Relaxed structures from a DFT study of Ta on Ru's site at the basal ⟨a⟩ edge dislocation in Ru (P63/mmc)

They can include metastable forms and reference structures, such as a clean host or a free molecule. Learned potentials proposed many of the starting structures, and made any amorphous part.

The defect in the dipole's cell (Ru743Ta), relaxed in PBEsol with the first 500 atoms held:
744
Lattice="41.8698 0 0 0.0729 25.5336 2.3305 0 0 9.3219" pbc="T T T"
Ru 9.901 5.577 0.554
Ru 4.471 1.298 0.74
Ru 15.733 1.311 0.733
Ru 7.262 1.406 0.698
Ru 10.095 1.443 0.69
Ru 12.938 1.419 0.696
Ru 4.173 5.471 0.749
Ru 16.022 5.474 0.738
Ru 7.103 5.578 0.681
Ru 13.245 5.621 0.669
Ru 26.88 0.746 0.822
Ru 29.653 0.678 0.839
Ru 32.44 0.684 0.839
Ru 35.215 0.752 0.82
Ru 24.102 0.865 0.804
Ru 37.989 0.869 0.803
Ru 21.319 1.009 0.784
Ru 40.768 1.008 0.784
Ru 1.676 1.15 0.764
Ru 18.534 1.159 0.763
Ru 29.698 4.915 0.788
Ru 32.416 4.92 0.789
Ru 26.981 4.971 0.786
Ru 35.134 4.976 0.785
Ru 24.264 5.072 0.781
Ru 37.849 5.077 0.781
Ru 21.541 5.201 0.775
Ru 40.57 5.202 0.775
Ru 1.43 5.335 0.768
Ru 18.815 5.339 0.767
Ru 8.628 3.496 1.405
Ru 11.547 3.532 1.365
Ru 0.19 3.17 1.537
Ru 20.036 3.173 1.536
Ru 2.963 3.311 1.514
Ru 17.249 3.324 1.504
Ru 5.788 3.47 1.456
Ru 14.428 3.473 1.461
Ru 36.436 7.144 1.549
Ru 38.963 11.541 1.546
Ru 28.304 2.821 1.577
Ru 31.051 2.791 1.58
Ru 33.801 2.825 1.576
Ru 25.554 2.906 1.566
Ru 36.548 2.911 1.566
Ru 22.799 3.031 1.552
Ru 39.3 3.033 1.553
Ru 39.115 7.257 1.551
Ru 20.35 7.39 1.56
Ru 41.782 7.389 1.557
Ru 2.553 7.53 1.575
Ru 17.712 7.539 1.58
Ru 5.15 7.698 1.622
Ru 15.136 7.723 1.636
Ru 41.578 11.687 1.561
Ru 2.316 11.837 1.58
Ru 17.971 11.848 1.583
Ru 4.92 11.984 1.602
Ru 15.368 11.998 1.605
Ru 7.533 12.089 1.621
Ru 10.146 12.115 1.636
Ru 12.755 12.094 1.623
Ru 41.43 16 1.55
Ru 2.19 16.139 1.56
Ru 4.835 16.262 1.568
Ru 7.493 16.35 1.574
Ru 15.468 16.273 1.569
Ru 10.153 16.38 1.577
Ru 12.812 16.356 1.575
Ru 7.663 7.888 1.708
Ru 12.62 7.874 1.74
Ru 10.159 7.818 1.769
Ru 11.422 5.6 2.842
Ru 8.68 5.588 2.918
Ru 8.665 1.425 3.028
Ru 11.523 1.447 3.008
Ru 14.332 1.374 3.049
Ru 5.598 5.536 3.048
Ru 25.491 0.802 3.143
Ru 36.601 0.806 3.144
Ru 22.711 0.936 3.125
Ru 39.378 0.937 3.123
Ru 0.287 1.079 3.105
Ru 19.927 1.083 3.104
Ru 3.072 1.224 3.084
Ru 17.135 1.235 3.081
Ru 5.876 1.366 3.051
Ru 31.057 4.91 3.119
Ru 33.775 4.941 3.117
Ru 25.622 5.018 3.114
Ru 36.492 5.023 3.114
Ru 22.904 5.135 3.109
Ru 39.209 5.138 3.109
Ru 0.062 5.268 3.103
Ru 20.179 5.269 3.102
Ru 2.804 5.402 3.094
Ru 17.424 5.408 3.087
Ru 14.637 5.551 3.055
Ru 39.031 9.393 3.096
Ru 41.662 9.532 3.106
Ru 2.405 9.682 3.123
Ru 17.877 9.694 3.126
Ru 41.514 13.845 3.095
Ru 2.259 13.991 3.11
Ru 4.883 14.128 3.126
Ru 15.413 14.139 3.127
Ru 7.516 14.218 3.138
Ru 12.781 14.225 3.141
Ru 10.149 14.255 3.145
Ru 41.309 18.143 3.099
Ru 2.106 18.274 3.105
Ru 18.208 18.285 3.106
Ru 4.784 18.389 3.108
Ru 15.529 18.399 3.109
Ru 7.47 18.469 3.11
Ru 10.157 18.503 3.111
Ru 12.845 18.476 3.11
Ru 38.25 22.219 3.148
Ru 41.029 22.362 3.119
Ru 1.918 22.499 3.104
Ru 18.419 22.509 3.104
Ru 4.67 22.621 3.091
Ru 15.664 22.633 3.09
Ru 7.418 22.709 3.08
Ru 10.166 22.745 3.076
Ru 12.916 22.717 3.08
Ru 28.269 0.706 3.165
Ru 31.045 0.668 3.172
Ru 33.83 0.711 3.159
Ru 4.992 9.849 3.151
Ru 15.295 9.866 3.158
Ru 7.577 9.971 3.202
Ru 10.145 9.992 3.228
Ru 12.716 9.982 3.209
Ru 10.095 3.496 3.707
Ru 12.965 3.523 3.729
Ru 4.374 3.387 3.818
Ru 15.847 3.402 3.819
Ru 7.219 3.535 3.766
Ru 6.004 24.78 3.836
Ru 14.339 24.794 3.835
Ru 8.776 24.852 3.818
Ru 11.563 24.857 3.816
Ru 29.679 2.797 3.911
Ru 32.426 2.8 3.909
Ru 26.929 2.857 3.902
Ru 35.174 2.863 3.902
Ru 24.178 2.965 3.89
Ru 37.924 2.969 3.89
Ru 21.42 3.101 3.875
Ru 40.679 3.101 3.876
Ru 1.574 3.241 3.858
Ru 18.645 3.248 3.851
Ru 35.094 7.098 3.878
Ru 37.776 7.198 3.88
Ru 21.679 7.32 3.885
Ru 40.451 7.322 3.884
Ru 1.236 7.458 3.894
Ru 19.028 7.463 3.896
Ru 3.858 7.61 3.922
Ru 16.419 7.627 3.931
Ru 40.271 11.614 3.884
Ru 1.012 11.762 3.901
Ru 3.618 11.914 3.922
Ru 16.671 11.926 3.925
Ru 6.225 12.043 3.942
Ru 14.065 12.057 3.946
Ru 40.121 15.926 3.873
Ru 0.873 16.07 3.886
Ru 3.511 16.205 3.895
Ru 16.792 16.215 3.895
Ru 6.163 16.311 3.901
Ru 14.141 16.321 3.902
Ru 8.823 16.374 3.906
Ru 11.482 16.376 3.906
Ru 39.795 20.197 3.889
Ru 0.649 20.329 3.881
Ru 3.369 20.455 3.876
Ru 16.955 20.466 3.876
Ru 6.086 20.557 3.871
Ru 8.803 20.618 3.868
Ru 11.521 20.618 3.868
Ru 14.239 20.567 3.871
Ru 36.747 24.236 3.919
Ru 39.541 24.381 3.892
Ru 0.451 24.524 3.873
Ru 19.899 24.53 3.872
Ru 3.228 24.663 3.855
Ru 17.116 24.674 3.852
Ru 6.408 7.809 3.983
Ru 13.884 7.835 4.021
Ru 8.841 12.116 3.961
Ru 11.449 12.112 3.962
Ru 8.9 7.882 4.086
Ru 11.399 7.853 4.086
Ru 10.269 5.571 5.209
Ru 13.051 5.58 5.301
Ru 21.319 1.009 5.445
Ru 40.768 1.008 5.445
Ru 1.677 1.151 5.426
Ru 18.533 1.158 5.423
Ru 4.471 1.296 5.399
Ru 15.732 1.314 5.398
Ru 7.263 1.408 5.362
Ru 10.099 1.441 5.35
Ru 12.938 1.415 5.354
Ru 29.699 4.918 5.45
Ru 32.417 4.917 5.449
Ru 26.981 4.971 5.446
Ru 35.133 4.976 5.447
Ru 24.264 5.072 5.442
Ru 37.85 5.078 5.442
Ru 21.542 5.2 5.436
Ru 40.57 5.203 5.437
Ru 1.424 5.335 5.429
Ru 18.805 5.34 5.428
Ru 4.2 5.466 5.408
Ru 16.055 5.485 5.403
Ru 6.974 5.611 5.356
Ru 37.711 9.328 5.423
Ru 40.349 9.462 5.431
Ru 1.101 9.605 5.444
Ru 19.177 9.613 5.447
Ru 40.21 13.77 5.416
Ru 0.951 13.918 5.433
Ru 3.57 14.062 5.449
Ru 39.986 18.074 5.423
Ru 0.77 18.21 5.434
Ru 3.444 18.335 5.437
Ru 16.87 18.346 5.438
Ru 6.126 18.435 5.439
Ru 14.188 18.442 5.44
Ru 8.813 18.493 5.441
Ru 11.502 18.498 5.441
Ru 0.54 22.431 5.442
Ru 19.799 22.439 5.442
Ru 3.295 22.563 5.428
Ru 17.041 22.574 5.428
Ru 6.044 22.671 5.416
Ru 8.793 22.734 5.408
Ru 11.54 22.739 5.406
Ru 14.29 22.681 5.415
Ru 26.879 0.745 5.482
Ru 29.655 0.68 5.501
Ru 32.442 0.682 5.499
Ru 35.215 0.753 5.481
Ru 24.102 0.865 5.465
Ru 37.99 0.869 5.463
Ru 3.703 9.761 5.466
Ru 16.585 9.782 5.469
Ru 6.28 9.925 5.505
Ru 14.003 9.938 5.516
Ru 16.725 14.076 5.45
Ru 6.198 14.183 5.463
Ru 8.833 14.246 5.474
Ru 14.098 14.19 5.466
Ru 11.465 14.251 5.474
Ru 39.644 22.291 5.46
Ru 8.864 9.995 5.552
Ru 11.425 9.997 5.553
Ru 8.654 3.524 6.037
Ru 5.778 3.46 6.131
Ru 11.563 3.492 6.06
Ru 14.411 3.491 6.104
Ru 10.173 24.868 6.145
Ru 28.303 2.821 6.237
Ru 31.052 2.791 6.241
Ru 33.8 2.825 6.238
Ru 25.555 2.905 6.227
Ru 36.549 2.911 6.227
Ru 22.8 3.03 6.213
Ru 39.301 3.033 6.214
Ru 0.189 3.17 6.199
Ru 20.034 3.174 6.195
Ru 2.968 3.313 6.171
Ru 17.253 3.323 6.17
Ru 36.436 7.144 6.209
Ru 39.115 7.258 6.212
Ru 20.35 7.39 6.219
Ru 41.782 7.389 6.219
Ru 2.556 7.528 6.234
Ru 17.717 7.541 6.242
Ru 38.963 11.541 6.207
Ru 41.578 11.687 6.222
Ru 2.316 11.837 6.241
Ru 17.971 11.849 6.244
Ru 41.43 15.999 6.211
Ru 2.19 16.139 6.221
Ru 4.835 16.262 6.229
Ru 7.493 16.349 6.235
Ru 15.468 16.273 6.23
Ru 10.152 16.38 6.238
Ru 12.812 16.356 6.235
Ru 38.414 20.13 6.224
Ru 41.158 20.264 6.215
Ru 2.01 20.394 6.209
Ru 18.316 20.404 6.209
Ru 4.727 20.509 6.204
Ru 15.597 20.52 6.204
Ru 7.445 20.594 6.2
Ru 10.162 20.626 6.198
Ru 12.879 20.6 6.2
Ru 38.146 24.308 6.234
Ru 21.291 24.456 6.213
Ru 40.931 24.453 6.213
Ru 1.84 24.595 6.194
Ru 18.507 24.604 6.193
Ru 4.617 24.726 6.174
Ru 15.727 24.736 6.174
Ru 7.388 24.823 6.159
Ru 12.949 24.831 6.153
Ru 5.148 7.696 6.282
Ru 15.139 7.734 6.302
Ru 4.92 11.984 6.263
Ru 15.369 11.998 6.266
Ru 7.533 12.088 6.28
Ru 10.145 12.115 6.297
Ru 12.755 12.094 6.286
Ru 35.341 24.166 6.268
Ru 10.139 7.82 6.431
Ru 7.669 7.877 6.381
Ru 12.633 7.89 6.387
Ru 8.727 5.606 7.514
Ru 11.46 5.591 7.553
Ru 3.073 1.223 7.745
Ru 17.135 1.237 7.741
Ru 5.872 1.363 7.715
Ru 8.673 1.441 7.674
Ru 11.529 1.432 7.689
Ru 14.325 1.382 7.705
Ru 5.578 5.539 7.727
Ru 14.614 5.551 7.693
Ru 7.418 22.709 7.742
Ru 10.167 22.744 7.737
Ru 12.915 22.716 7.74
Ru 28.265 0.705 7.822
Ru 31.051 0.667 7.833
Ru 33.826 0.711 7.824
Ru 25.493 0.8 7.807
Ru 36.601 0.808 7.803
Ru 22.712 0.935 7.785
Ru 39.378 0.937 7.785
Ru 0.286 1.079 7.766
Ru 19.926 1.083 7.765
Ru 31.057 4.91 7.78
Ru 33.775 4.941 7.779
Ru 25.622 5.018 7.775
Ru 36.492 5.023 7.775
Ru 22.904 5.135 7.77
Ru 39.209 5.138 7.77
Ru 0.06 5.268 7.764
Ru 20.178 5.269 7.763
Ru 2.807 5.401 7.752
Ru 17.427 5.41 7.752
Ru 39.031 9.393 7.757
Ru 41.662 9.532 7.768
Ru 2.405 9.682 7.783
Ru 17.878 9.694 7.788
Ru 4.992 9.846 7.812
Ru 15.296 9.871 7.82
Ru 41.515 13.844 7.756
Ru 2.259 13.991 7.771
Ru 4.883 14.127 7.786
Ru 15.413 14.14 7.789
Ru 7.516 14.219 7.8
Ru 12.781 14.225 7.801
Ru 10.149 14.255 7.806
Ru 41.309 18.143 7.761
Ru 2.105 18.275 7.767
Ru 18.207 18.285 7.767
Ru 4.785 18.389 7.769
Ru 15.53 18.399 7.77
Ru 7.469 18.47 7.771
Ru 10.158 18.503 7.772
Ru 12.845 18.476 7.771
Ru 38.255 22.221 7.804
Ru 41.028 22.362 7.781
Ru 1.919 22.499 7.765
Ru 18.419 22.508 7.765
Ru 4.671 22.622 7.751
Ru 15.664 22.633 7.752
Ru 7.572 9.978 7.861
Ru 10.147 9.992 7.889
Ru 12.711 9.979 7.872
Ru 7.233 3.523 8.403
Ru 10.09 3.501 8.373
Ru 12.978 3.547 8.415
Ru 21.419 3.101 8.536
Ru 40.678 3.101 8.538
Ru 1.576 3.241 8.517
Ru 18.647 3.249 8.515
Ru 4.365 3.387 8.488
Ru 15.836 3.402 8.469
Ru 35.094 7.1 8.539
Ru 37.776 7.197 8.541
Ru 21.679 7.32 8.545
Ru 40.451 7.322 8.545
Ru 40.271 11.614 8.545
Ru 40.12 15.926 8.534
Ru 0.873 16.071 8.547
Ru 39.789 20.197 8.549
Ru 0.649 20.33 8.542
Ru 3.37 20.455 8.537
Ru 16.956 20.466 8.537
Ru 6.086 20.557 8.532
Ru 8.803 20.615 8.529
Ru 11.521 20.622 8.529
Ru 14.238 20.566 8.532
Ru 0.45 24.524 8.534
Ru 19.899 24.531 8.533
Ru 3.229 24.663 8.515
Ru 17.116 24.675 8.513
Ru 6.003 24.781 8.498
Ru 8.778 24.85 8.479
Ru 14.338 24.793 8.495
Ru 11.565 24.858 8.479
Ru 29.678 2.797 8.571
Ru 32.425 2.8 8.572
Ru 26.929 2.857 8.563
Ru 35.175 2.863 8.563
Ru 24.178 2.964 8.551
Ru 37.923 2.969 8.551
Ru 1.237 7.458 8.554
Ru 19.03 7.463 8.559
Ru 3.858 7.607 8.583
Ru 16.42 7.631 8.595
Ru 1.012 11.762 8.562
Ru 3.618 11.912 8.583
Ru 16.671 11.928 8.587
Ru 6.224 12.047 8.604
Ru 8.841 12.112 8.62
Ru 11.449 12.118 8.625
Ru 14.064 12.053 8.607
Ru 3.511 16.204 8.556
Ru 16.792 16.216 8.557
Ru 6.163 16.312 8.562
Ru 14.141 16.32 8.564
Ru 8.823 16.373 8.567
Ru 11.483 16.377 8.567
Ru 36.747 24.234 8.578
Ru 39.541 24.382 8.554
Ru 6.411 7.811 8.66
Ru 13.888 7.837 8.66
Ru 8.905 7.877 8.739
Ru 11.405 7.865 8.753
Ru 37.71 9.328 10.084
Ru 40.349 9.461 10.092
Ru 1.102 9.605 10.105
Ru 19.177 9.613 10.107
Ru 3.701 9.763 10.126
Ru 16.581 9.779 10.133
Ru 40.21 13.77 10.077
Ru 0.951 13.918 10.094
Ru 3.57 14.063 10.11
Ru 16.725 14.075 10.112
Ru 6.198 14.181 10.124
Ru 8.833 14.248 10.134
Ru 11.465 14.249 10.136
Ru 14.098 14.192 10.126
Ru 39.985 18.074 10.086
Ru 0.77 18.21 10.094
Ru 3.444 18.335 10.098
Ru 16.87 18.346 10.099
Ru 6.126 18.434 10.101
Ru 14.188 18.444 10.101
Ru 8.813 18.495 10.102
Ru 11.502 18.497 10.102
Ru 39.642 22.291 10.123
Ru 0.54 22.431 10.102
Ru 19.8 22.439 10.104
Ru 3.295 22.563 10.089
Ru 17.041 22.575 10.089
Ru 6.044 22.671 10.077
Ru 8.793 22.735 10.068
Ru 11.541 22.739 10.069
Ru 14.289 22.68 10.076
Ru 6.283 9.923 10.167
Ru 14.004 9.938 10.177
Ru 8.863 10.001 10.21
Ru 11.424 9.991 10.218
Ru 4.617 24.724 10.837
Ru 15.725 24.739 10.833
Ru 7.392 24.823 10.816
Ru 12.953 24.833 10.817
Ru 10.167 24.869 10.807
Ru 38.411 20.131 10.888
Ru 41.159 20.264 10.876
Ru 2.01 20.394 10.87
Ru 18.316 20.404 10.87
Ru 4.728 20.509 10.865
Ru 15.597 20.52 10.865
Ru 7.445 20.593 10.861
Ru 10.162 20.626 10.859
Ru 12.88 20.6 10.861
Ru 35.346 24.169 10.926
Ru 38.145 24.309 10.896
Ru 21.292 24.456 10.874
Ru 40.932 24.453 10.874
Ru 1.84 24.595 10.855
Ru 18.506 24.604 10.854
Ta 28.507 15.575 1.449
Ru 31.085 15.552 1.426
Ru 33.657 15.558 1.45
Ru 31.063 7.031 1.546
Ru 25.69 7.137 1.548
Ru 28.375 7.064 1.545
Ru 33.751 7.065 1.546
Ru 28.439 11.321 1.512
Ru 31.077 11.271 1.515
Ru 33.708 11.314 1.516
Ru 25.801 11.384 1.533
Ru 36.339 11.406 1.53
Ru 23.182 11.531 1.543
Ru 25.898 15.663 1.498
Ru 36.227 15.686 1.502
Ru 23.33 15.84 1.524
Ru 38.819 15.85 1.534
Ru 20.737 16.002 1.548
Ru 23.012 7.252 1.55
Ru 20.574 11.689 1.561
Ru 18.108 16.15 1.561
Ru 28.568 17.718 2.932
Ru 31.072 17.695 2.89
Ru 33.55 17.662 2.927
Ru 28.462 13.418 3.047
Ru 31.07 13.425 3.013
Ru 33.688 13.448 3.033
Ru 25.853 13.536 3.046
Ru 26.065 17.784 2.996
Ru 36.072 17.837 3.033
Ru 28.34 4.936 3.117
Ru 28.409 9.181 3.079
Ru 31.068 9.155 3.077
Ru 33.729 9.185 3.082
Ru 25.753 9.263 3.086
Ru 36.386 9.271 3.088
Ru 23.108 9.386 3.094
Ru 20.482 9.533 3.107
Ru 36.301 13.548 3.052
Ru 23.246 13.685 3.07
Ru 38.906 13.695 3.076
Ru 20.643 13.845 3.092
Ru 18.033 14.001 3.111
Ru 23.497 17.996 3.072
Ru 38.665 18.003 3.082
Ru 20.868 18.149 3.097
Ru 21.188 22.364 3.124
Ru 26.826 22.044 3.229
Ru 35.44 22.074 3.19
Ru 23.97 22.213 3.151
Ru 32.568 22.009 3.281
Ru 29.683 22.068 3.269
Ru 29.763 11.276 3.843
Ru 32.388 11.292 3.84
Ru 32.359 15.543 3.76
Ru 27.2 15.604 3.81
Ru 29.804 15.554 3.776
Ru 34.943 15.609 3.81
Ru 24.627 15.748 3.847
Ru 37.519 15.771 3.849
Ru 29.72 7.036 3.874
Ru 32.407 7.041 3.875
Ru 27.032 7.092 3.876
Ru 24.351 7.191 3.879
Ru 27.117 11.336 3.852
Ru 35.023 11.351 3.852
Ru 24.494 11.46 3.864
Ru 37.652 11.47 3.868
Ru 21.878 11.611 3.882
Ru 19.271 11.768 3.903
Ru 22.038 15.923 3.871
Ru 19.424 16.078 3.885
Ru 25.17 20.049 3.916
Ru 37.019 20.067 3.91
Ru 22.42 20.199 3.89
Ru 19.678 20.339 3.882
Ru 25.488 24.222 3.923
Ru 22.687 24.38 3.896
Ru 34.238 19.923 3.967
Ru 28.281 24.126 3.968
Ru 31.131 24.104 3.971
Ru 33.955 24.125 3.957
Ru 28.256 19.984 4.08
Ru 30.982 19.97 4.107
Ru 29.82 17.692 5.234
Ru 32.325 17.664 5.214
Ru 27.332 17.71 5.28
Ru 34.816 17.722 5.331
Ru 27.079 9.21 5.415
Ru 29.739 9.156 5.41
Ru 32.4 9.16 5.41
Ru 35.058 9.223 5.414
Ru 24.427 9.32 5.42
Ru 21.793 9.458 5.43
Ru 29.774 13.425 5.352
Ru 32.381 13.422 5.351
Ru 27.153 13.477 5.369
Ru 34.997 13.491 5.373
Ru 24.545 13.608 5.389
Ru 37.605 13.618 5.394
Ru 21.944 13.766 5.412
Ru 19.339 13.924 5.433
Ru 24.794 17.908 5.379
Ru 37.364 17.922 5.392
Ru 22.189 18.075 5.419
Ru 19.54 18.219 5.432
Ru 25.375 22.134 5.503
Ru 36.845 22.145 5.5
Ru 22.576 22.289 5.469
Ru 28.252 22.034 5.605
Ru 31.13 22.047 5.609
Ru 33.998 21.999 5.556
Ru 31.081 15.547 6.085
Ru 28.502 15.555 6.102
Ru 33.648 15.564 6.11
Ru 31.064 7.031 6.206
Ru 25.69 7.136 6.208
Ru 28.375 7.058 6.207
Ru 33.751 7.064 6.207
Ru 23.012 7.251 6.211
Ru 28.44 11.309 6.173
Ru 31.074 11.278 6.168
Ru 33.706 11.317 6.176
Ru 25.806 11.393 6.186
Ru 36.339 11.405 6.19
Ru 23.185 11.533 6.204
Ru 20.574 11.689 6.223
Ru 25.915 15.669 6.153
Ru 36.231 15.683 6.163
Ru 23.335 15.84 6.187
Ru 38.817 15.85 6.193
Ru 20.734 16.003 6.208
Ru 18.11 16.149 6.222
Ru 23.801 20.129 6.234
Ru 21.04 20.27 6.216
Ru 24.085 24.302 6.239
Ru 26.581 19.989 6.275
Ru 35.623 19.996 6.271
Ru 29.702 24.096 6.313
Ru 32.555 24.113 6.292
Ru 26.881 24.169 6.273
Ru 32.525 19.949 6.412
Ru 29.793 19.958 6.459
Ru 31.064 17.725 7.53
Ru 33.561 17.649 7.604
Ru 28.581 17.664 7.576
Ru 28.409 9.181 7.741
Ru 31.071 9.151 7.737
Ru 33.728 9.184 7.742
Ru 25.75 9.258 7.745
Ru 36.386 9.271 7.749
Ru 28.467 13.444 7.693
Ru 31.075 13.418 7.678
Ru 33.688 13.446 7.693
Ru 25.849 13.532 7.708
Ru 36.302 13.548 7.713
Ru 23.247 13.685 7.731
Ru 38.906 13.695 7.737
Ru 26.065 17.804 7.674
Ru 36.074 17.832 7.691
Ru 23.501 17.998 7.732
Ru 38.669 18.001 7.742
Ru 28.34 4.936 7.778
Ru 23.108 9.385 7.755
Ru 20.482 9.534 7.768
Ru 20.642 13.846 7.752
Ru 18.033 14.001 7.772
Ru 20.867 18.149 7.756
Ru 23.977 22.212 7.82
Ru 21.184 22.366 7.783
Ru 32.59 22.044 7.917
Ru 26.795 22.068 7.863
Ru 35.431 22.063 7.862
Ru 29.689 22.013 7.958
Ru 32.356 15.536 8.423
Ru 27.209 15.603 8.43
Ru 29.798 15.558 8.398
Ru 29.718 7.036 8.536
Ru 32.408 7.038 8.537
Ru 27.033 7.091 8.537
Ru 24.35 7.189 8.54
Ru 27.125 11.332 8.498
Ru 29.755 11.275 8.49
Ru 32.388 11.289 8.502
Ru 35.023 11.353 8.513
Ru 24.495 11.457 8.525
Ru 37.652 11.469 8.529
Ru 21.879 11.61 8.544
Ru 34.94 15.61 8.468
Ru 24.633 15.752 8.501
Ru 37.521 15.768 8.512
Ru 22.038 15.923 8.529
Ru 19.425 16.078 8.546
Ru 19.679 20.338 8.543
Ru 19.272 11.768 8.563
Ru 34.111 19.96 8.639
Ru 25.213 20.064 8.588
Ru 37.044 20.061 8.569
Ru 22.408 20.199 8.551
Ru 28.284 24.124 8.622
Ru 31.128 24.096 8.632
Ru 33.959 24.131 8.621
Ru 25.486 24.228 8.59
Ru 22.686 24.378 8.556
Ru 28.027 19.944 8.655
Ru 31.311 19.957 8.765
Ru 29.835 17.788 9.827
Ru 32.315 17.656 9.899
Ru 27.145 13.447 10.022
Ru 29.783 13.383 10
Ru 32.383 13.423 10.017
Ru 35.001 13.486 10.032
Ru 24.544 13.601 10.048
Ru 27.322 17.726 9.952
Ru 34.811 17.725 9.971
Ru 24.788 17.899 10.032
Ru 27.08 9.216 10.073
Ru 29.738 9.159 10.069
Ru 32.4 9.159 10.07
Ru 35.058 9.221 10.076
Ru 24.426 9.316 10.08
Ru 21.792 9.458 10.092
Ru 37.604 13.62 10.056
Ru 21.942 13.766 10.072
Ru 19.339 13.925 10.094
Ru 37.363 17.924 10.056
Ru 22.184 18.076 10.078
Ru 19.54 18.218 10.095
Ru 22.574 22.289 10.126
Ru 28.246 22.007 10.233
Ru 33.986 22.014 10.237
Ru 25.39 22.133 10.18
Ru 36.852 22.144 10.154
Ru 31.13 22.039 10.272
Ru 35.626 19.997 10.915
Ru 23.794 20.127 10.89
Ru 21.044 20.27 10.877
Ru 26.893 24.157 10.94
Ru 24.084 24.299 10.901
Ru 26.64 19.999 10.965
Ru 29.693 24.11 10.952
Ru 32.548 24.097 10.967
Ru 32.531 19.938 11.106
Ru 29.702 19.964 11.116
